Relaxed structures from a DFT study of an O vacancy near the interface of monoclinic ZrO2(001) on amorphous SiO2

They can include metastable forms and reference structures, such as a clean host or a free molecule. Learned potentials proposed many of the starting structures, and made any amorphous part.

A periodic cell (O355Si78Zr100, charge -2), relaxed in HSE06:
533
Lattice="11.6852 11.6515 0 -11.4247 11.6515 0 0 0 26.6745" pbc="T T T"
O 0.548 4.127 0.094
O 2.889 8.716 0.119
O -3.536 8.905 0.118
O 8.018 8.903 0.122
O -8.055 11.432 0.11
O 3.494 11.431 0.097
O -0.812 13.5 0.147
O 0.676 15.781 0.094
O 3.022 20.373 0.132
O -0.94 1.846 0.151
O 1.176 6.815 0.22
O 1.316 18.468 0.239
O -5.176 15.845 0.359
O 6.377 15.849 0.351
O -1.824 5.36 0.547
O 0.594 9.392 0.523
O -8.619 13.963 0.542
O 2.933 13.962 0.534
O 0.724 21.045 0.54
O -3.904 11.935 0.648
O -1.695 17.011 0.552
Zr -5.791 11.5 0.696
Zr 5.757 11.497 0.7
O 7.646 11.93 0.659
O -6.096 7.103 0.821
O 5.455 7.097 0.826
Zr 3.534 6.833 1.029
Zr -1.47 9.087 1.004
Zr 3.67 18.488 1.029
Zr -1.341 20.736 1.016
Zr 0.811 2.258 1.285
Zr -3.711 4.522 1.287
Zr 0.941 13.91 1.28
Zr -3.58 16.17 1.297
Zr 9.329 12.45 1.447
Zr -2.226 12.453 1.447
Zr -6.628 14.877 1.442
Zr 4.924 14.88 1.432
Zr 0.141 5.645 1.621
Zr -9.112 10.196 1.596
Zr 2.439 10.194 1.58
Zr 0.27 17.295 1.629
Zr 6.866 8.049 1.702
Zr -4.687 8.057 1.7
O 3.684 4.93 1.801
O -10.2 11.985 1.822
O 1.349 11.985 1.808
O 8.525 14.364 1.847
O 3.811 16.585 1.797
O -5.631 9.825 1.912
O 5.925 9.818 1.907
O -3.025 14.364 1.857
O -0.823 7.423 2.033
O -0.689 19.074 2.047
O -1.355 10.793 2.426
O 10.2 10.791 2.435
O -5.914 13.122 2.393
O 5.641 13.127 2.387
O -3.758 6.226 2.488
O -3.626 17.875 2.495
O 0.918 3.826 2.587
O -8.24 8.455 2.612
O 3.315 8.459 2.598
O 1.047 15.476 2.584
O -2.856 8.739 2.742
O 8.7 8.735 2.747
O -0.627 1.762 2.788
O 1.754 6.333 2.806
O -7.651 11.056 2.826
O 3.909 11.06 2.802
O -0.498 13.412 2.784
O 1.878 17.98 2.829
O -5.055 15.69 2.877
O 6.499 15.696 2.869
O -1.135 5.177 3.256
O 1.264 9.836 3.285
O -3.226 12.223 3.317
O 8.336 12.227 3.32
O -7.856 14.532 3.271
O 3.699 14.535 3.257
O -1.01 16.822 3.259
O 1.393 21.483 3.3
O -5.614 7.66 3.527
O 5.941 7.658 3.531
Zr 2.657 4.665 3.749
Zr -11.192 11.671 3.715
Zr 0.361 11.667 3.704
Zr 7.348 13.976 3.747
Zr 2.79 16.312 3.748
Zr -1.972 7.046 3.753
Zr -6.662 9.444 3.797
Zr 4.89 9.442 3.788
Zr -4.213 13.972 3.76
Zr -1.845 18.693 3.761
Zr -2.811 10.401 4.131
Zr 8.747 10.399 4.133
Zr -7.418 12.729 4.076
Zr 4.141 12.726 4.058
Zr -0.599 3.4 4.209
Zr -5.177 5.75 4.21
Zr 1.8 8.016 4.161
Zr -0.475 15.046 4.205
Zr -5.048 17.398 4.222
Zr 1.928 19.668 4.171
O 2.093 12.453 4.438
O -2.614 3.07 4.543
O 4.375 5.422 4.518
O -4.83 10.119 4.5
O 6.727 10.124 4.486
O -9.463 12.444 4.458
O 4.505 17.083 4.513
O -0.225 7.629 4.584
O -2.482 14.707 4.559
O -0.089 19.264 4.604
O 1.319 3.68 5.147
O -3.276 6 5.146
O -0.932 10.672 5.067
O 10.631 10.665 5.078
O -5.526 12.997 5.072
O 6.034 13.004 5.061
O 1.444 15.338 5.138
O -7.883 8.338 5.196
O 3.666 8.346 5.177
O -3.142 17.647 5.15
O -0.291 1.49 5.388
O 2.102 6.131 5.417
O -2.504 8.46 5.405
O -7.113 10.814 5.395
O 4.444 10.825 5.374
O -0.157 13.14 5.384
O -4.741 15.464 5.437
O 6.813 15.468 5.43
O 2.24 17.782 5.446
O -2.367 20.109 5.407
O 1.372 9.069 5.925
O 3.756 13.738 5.927
O 1.51 20.714 5.946
O -0.974 4.432 5.99
O -3.204 11.417 5.956
O 8.356 11.407 5.958
O -7.804 13.723 5.952
O -0.839 16.087 5.993
O -5.548 6.661 6.083
O 6.011 6.651 6.092
Zr 6.348 11.045 6.344
Zr 1.745 13.409 6.34
Zr 1.612 1.76 6.361
Zr -2.996 4.094 6.401
Zr 3.959 6.389 6.437
Zr -0.602 8.69 6.389
Zr -5.211 11.059 6.354
Zr -2.874 15.741 6.417
Zr 4.099 18.061 6.428
Zr -0.472 20.338 6.396
Zr 0.799 5.111 6.844
Zr -3.79 7.416 6.83
Zr -8.416 9.742 6.794
Zr 3.134 9.744 6.776
Zr -1.443 12.083 6.754
Zr 10.12 12.077 6.756
Zr 5.492 14.428 6.754
Zr -6.077 14.451 6.79
Zr 0.912 16.76 6.831
Zr -3.663 19.064 6.836
O -4.769 9.205 7.144
O 6.783 9.202 7.119
O -9.375 11.544 7.094
O 2.175 11.563 7.064
O 4.433 4.584 7.203
O -0.152 6.916 7.247
O -2.347 13.922 7.198
O 9.188 13.915 7.172
O 4.548 16.231 7.181
O 0.01 18.571 7.279
O -0.601 10.377 7.666
O -5.183 12.712 7.702
O 6.375 12.716 7.687
O -0.463 22.017 7.678
O 1.624 3.381 7.766
O -2.938 5.714 7.803
O -7.526 8.031 7.804
O 4.028 8.037 7.774
O 1.788 15.047 7.751
O -2.764 17.365 7.802
O 0.114 1.274 8.001
O 2.466 5.963 8.029
O -6.714 10.597 7.985
O 4.837 10.603 7.966
O 0.247 12.951 8.002
O -4.333 15.277 8.033
O 7.224 15.3 8.036
O -2.12 8.263 8.07
O 2.617 17.609 8.079
O -1.973 19.909 8.071
O 2.006 9.42 8.495
O 2.147 21.024 8.54
O -2.541 11.741 8.553
O 9.028 11.744 8.557
O -7.116 14.105 8.61
O 4.44 14.111 8.569
O -0.328 4.771 8.655
O -4.844 7.096 8.722
O 6.746 7.126 8.731
O -0.186 16.4 8.66
Zr -10.448 11.21 8.941
Zr 1.112 11.213 8.926
Zr -5.833 8.884 8.998
Zr 5.706 8.893 9.006
Zr -3.451 13.547 8.966
Zr 8.118 13.55 8.953
Zr 3.482 15.892 9.023
Zr 3.355 4.271 9.14
Zr -1.236 6.592 9.124
Zr -1.113 18.227 9.124
Zr -6.686 12.268 9.34
Zr 4.878 12.255 9.326
Zr 0.158 2.943 9.425
Zr -2.101 9.926 9.394
Zr 9.452 9.919 9.391
Zr 0.277 14.58 9.436
Zr -4.393 5.257 9.481
Zr 2.526 7.632 9.464
Zr -4.29 16.928 9.483
Zr 2.643 19.272 9.492
O 7.461 9.644 9.74
O -8.689 11.879 9.727
O 2.868 11.922 9.694
O -4.097 9.607 9.774
O -1.841 2.433 9.92
O 0.479 7.276 9.906
O 5.276 16.579 9.908
O -6.269 16.653 9.87
O -1.713 14.106 9.957
O 0.674 18.806 9.966
O -0.234 10.255 10.227
O -0.087 21.865 10.242
O -4.792 12.493 10.302
O 6.779 12.523 10.288
O 2.148 14.874 10.347
O 2.001 3.149 10.373
O -7.112 7.801 10.427
O 4.402 7.941 10.384
O -2.536 5.438 10.451
O -2.392 17.131 10.477
O 0.47 0.969 10.609
O 2.67 5.861 10.587
O -6.355 10.295 10.577
O 5.221 10.361 10.561
O 0.618 12.657 10.616
O -4.035 14.944 10.578
O 7.545 14.98 10.575
O 3 17.287 10.676
O -1.806 7.988 10.79
O -1.63 19.644 10.77
O 2.098 8.961 11.115
O -7.063 13.263 11.144
O 4.493 13.302 11.099
O 2.255 20.566 11.144
O -2.519 11.045 11.182
O 9.036 11.014 11.197
O -0.224 3.894 11.274
O -0.101 15.586 11.304
Zr -2.229 3.664 11.634
O -4.807 6.181 11.567
Zr 7.108 10.526 11.649
Zr 2.486 12.845 11.586
Zr -9.096 12.856 11.595
Zr -2.181 15.353 11.648
Zr 4.601 5.743 11.695
Zr 0.121 8.339 11.745
Zr -4.425 10.528 11.664
Zr 4.884 17.619 11.672
Zr 6.32 13.879 11.823
Zr 0.25 19.969 11.753
Zr -7.68 9.543 11.943
Zr 3.87 9.485 11.905
Zr -0.721 11.642 11.886
Zr 10.829 11.616 11.885
Zr -5.243 13.857 11.86
Zr 1.693 4.629 12.031
Zr 1.694 16.275 12.065
O 7.507 8.749 12.324
Zr -3.06 7.088 12.444
O -3.95 8.823 12.426
O -8.493 11.219 12.412
O 3.067 11.219 12.356
Zr -2.929 18.733 12.426
O 5.178 15.531 12.544
O 1.612 18.582 12.608
O 1.431 7.039 12.669
O -0.469 9.934 12.74
O -6.327 15.445 12.71
O -0.339 21.554 12.751
O 2.581 2.825 12.942
O 7.377 12.331 12.925
O -1.715 13.263 12.918
O 9.827 13.277 12.888
O 2.706 14.563 12.896
O -4.174 12.316 12.953
O -7.539 7.777 13.051
O 3.96 7.828 13.1
O 5.506 10.597 13.138
O -3.723 14.715 13.095
O 7.807 14.734 13.089
O -2.112 4.957 13.152
O -1.012 7.103 13.223
O -6.038 10.548 13.158
O -10.74 12.251 13.217
O 0.827 12.274 13.229
O -1.977 16.593 13.198
O -0.836 18.729 13.212
O 3.445 17.096 13.315
O 3.218 5.465 13.375
O 0.514 4.82 13.65
O 4.932 13.258 13.639
Si -7.401 14.651 13.646
Si 4.165 14.767 13.579
Si 2.865 18.583 13.622
Si 2.691 6.979 13.661
O -6.637 13.156 13.717
Si -3.12 13.342 13.713
Si 8.42 13.36 13.692
O 0.636 16.464 13.703
Si -0.834 5.602 13.946
Si -0.723 17.257 13.988
O 1.576 9.889 14.344
Si -6.356 11.623 14.319
Si 5.173 11.706 14.258
O 1.727 21.508 14.319
O -3.42 6.998 14.437
O -3.24 18.683 14.427
Si -10.715 11.325 14.523
Si 0.808 11.348 14.537
O -0.699 11.079 15.131
O 10.9 11.066 15.146
O 3.909 11.193 15.083
O -7.545 15.127 15.142
O 4.081 15.204 15.091
O 2.435 19.094 15.107
O 2.279 7.466 15.164
O -7.576 11.02 15.157
O -3.233 13.329 15.342
O 8.326 13.331 15.321
O 6.252 11.901 15.439
O -5.261 11.838 15.479
O -1.016 5.405 15.56
Si 1.629 8.873 15.618
O -0.875 17.076 15.598
Si 1.747 20.482 15.584
O -2.474 9.137 15.665
O 9.061 9.179 15.69
O -9.871 11.995 15.757
O 1.609 12.016 15.803
Si -3.221 7.694 15.856
Si -3.09 19.371 15.856
O 0.204 20.338 16.029
O 0.101 8.76 16.121
Si -1.108 9.849 16.111
Si -0.958 21.481 16.106
Si 2.915 11.209 16.333
Si -4.532 13.007 16.303
Si 7.019 13.03 16.278
Si -8.626 11.141 16.355
O -4.662 7.909 16.545
O 6.883 7.903 16.525
O -5.449 14.344 16.528
O 6.13 14.383 16.527
Si 4.741 15.24 16.546
Si -6.841 15.197 16.571
O -9.1 9.623 16.737
O 2.526 9.673 16.722
O 4.745 5.119 16.893
O 4.891 16.811 16.887
O -2.41 6.883 17.033
O -2.279 18.57 17.042
Si -1.173 5.849 17.096
Si -1.047 17.534 17.13
O 3.635 14.612 17.535
O 0.186 6.566 17.609
O -1.275 10.441 17.592
O 10.382 10.393 17.604
O -8.009 11.911 17.622
O 3.554 11.963 17.6
O -7.923 14.573 17.587
O 0.311 18.251 17.643
O -6.899 7.734 17.721
O 4.648 7.706 17.703
O 7.349 12.39 17.73
O -4.204 12.402 17.77
Si 6.142 8.345 17.869
Si -5.395 8.355 17.888
Si 4.224 6.165 18.017
O -5.177 9.944 18.011
O 6.348 9.938 17.984
Si 4.359 17.842 18.021
O -1.412 4.682 18.249
O 2.646 6.07 18.27
O -1.287 16.364 18.274
O 2.778 17.742 18.259
Si -8.359 13.278 18.422
Si 3.213 13.329 18.4
O 1.492 1.624 18.752
Si -4.475 11.166 18.808
Si 7.076 11.155 18.766
O 1.643 13.335 18.751
Si 1.192 6.428 18.853
Si 1.333 18.091 18.872
Si -1.428 10.718 19.157
Si 10.139 10.689 19.156
O -4.856 7.729 19.297
O 6.689 7.729 19.28
O 5.007 5.698 19.35
O 8.53 10.778 19.403
O 5.129 17.361 19.355
O -3.025 10.816 19.469
O -0.626 12.071 19.517
O 10.904 12.054 19.546
Si -0.754 4.401 19.733
O 1.261 7.801 19.686
O -7.457 13.333 19.743
O 4.134 13.378 19.71
O 1.412 19.453 19.717
O 0.62 5.259 19.816
Si -0.618 16.066 19.752
O 0.765 16.912 19.825
Si 0.379 1.459 19.917
O 6.018 11.508 19.937
Si 0.523 13.131 19.905
O -0.386 2.866 20.042
O -0.73 9.528 20.014
O -5.552 11.493 19.97
O -0.258 14.528 20.049
O -0.604 21.161 20.043
Si 6.174 6.466 20.143
Si -5.382 6.465 20.151
O -4.152 5.466 20.39
O -4.011 17.13 20.391
O -9.733 10.205 20.534
O 1.827 10.204 20.506
Si 0.71 9.018 20.562
Si 0.842 20.665 20.59
Si 4.973 12.453 20.721
Si -6.594 12.436 20.757
O -1.734 4.832 20.953
O -1.595 16.497 20.974
O -10.244 12.638 21.269
O 1.321 12.64 21.25
Si -3.189 5.013 21.603
O -6.046 6.863 21.583
O 5.508 6.865 21.575
Si 2.22 11.323 21.626
O -7.737 11.632 21.623
O 3.824 11.642 21.571
O -5.618 13.417 21.578
O 5.946 13.414 21.569
Si -3.057 16.673 21.609
Si -9.344 11.324 21.656
O 0.552 8.585 22.12
O -6.163 15.908 22.1
O 5.39 15.903 22.097
O 0.684 20.227 22.145
O -3.655 15.258 22.202
O 7.901 15.253 22.203
Si -5.163 14.684 22.448
Si 6.392 14.68 22.444
Si 5.087 5.761 22.682
O -3.2 6.201 22.732
Si 5.218 17.406 22.685
O -3.071 17.858 22.739
O -9.814 10.696 23.096
O 1.759 10.693 23.068
O 3.598 5.886 23.235
O 3.729 17.533 23.237
Si 0.776 9.434 23.48
Si 0.898 21.08 23.503
O -5.475 5.91 23.95
O -5.348 17.572 23.949
Si -4.064 6.661 24.046
O -0.647 9.941 24.027
O -5.344 14.147 23.972
O 6.206 14.144 23.967
O -0.53 21.577 24.046
Si -3.936 18.319 24.051
O -4.319 8.233 24.305
O 7.237 8.239 24.309
O -1.199 12.37 24.438
O 10.365 12.363 24.443
O -0.202 3.003 24.523
O 1.74 4.699 24.457
O -0.077 14.661 24.521
O 1.869 16.354 24.46
O -3.156 10.48 24.559
O 8.393 10.49 24.571
Si 3.247 5.206 24.673
O 1.356 8.504 24.667
O -7.865 13.118 24.683
O 3.687 13.119 24.675
Si 3.377 16.858 24.677
O 1.485 20.153 24.686
O -0.726 5.532 24.846
O -0.598 17.19 24.85
Si -1.638 10.868 24.885
Si 9.913 10.866 24.897
Si -6.586 14.111 24.99
Si 4.966 14.11 24.987
O -7.234 15.58 25.021
O 4.318 15.579 25.027
Si 0.356 4.386 25.162
Si 0.483 16.041 25.163
Si -0.344 1.624 25.31
O -3.293 6.08 25.345
Si -0.219 13.279 25.305
Si -4.17 9.482 25.355
Si 7.382 9.486 25.362
O -3.165 17.738 25.351
O -10.267 12.725 25.747
O 1.282 12.727 25.735
O 3.461 6.236 25.84
Si -1.762 6.262 25.849
O -5.496 10.284 25.776
O 6.053 10.284 25.78
O 3.593 17.892 25.84
Si -1.634 17.915 25.857
O -1.325 7.776 26.081
Si -8.635 12.761 26.072
Si 2.914 12.761 26.062
O -1.191 19.425 26.095
Si 1.392 8.299 26.27
Si 1.523 19.953 26.289
O -6.155 13.518 26.449
O 5.398 13.516 26.445
O -1.498 10.847 26.5
O 10.054 10.848 26.512
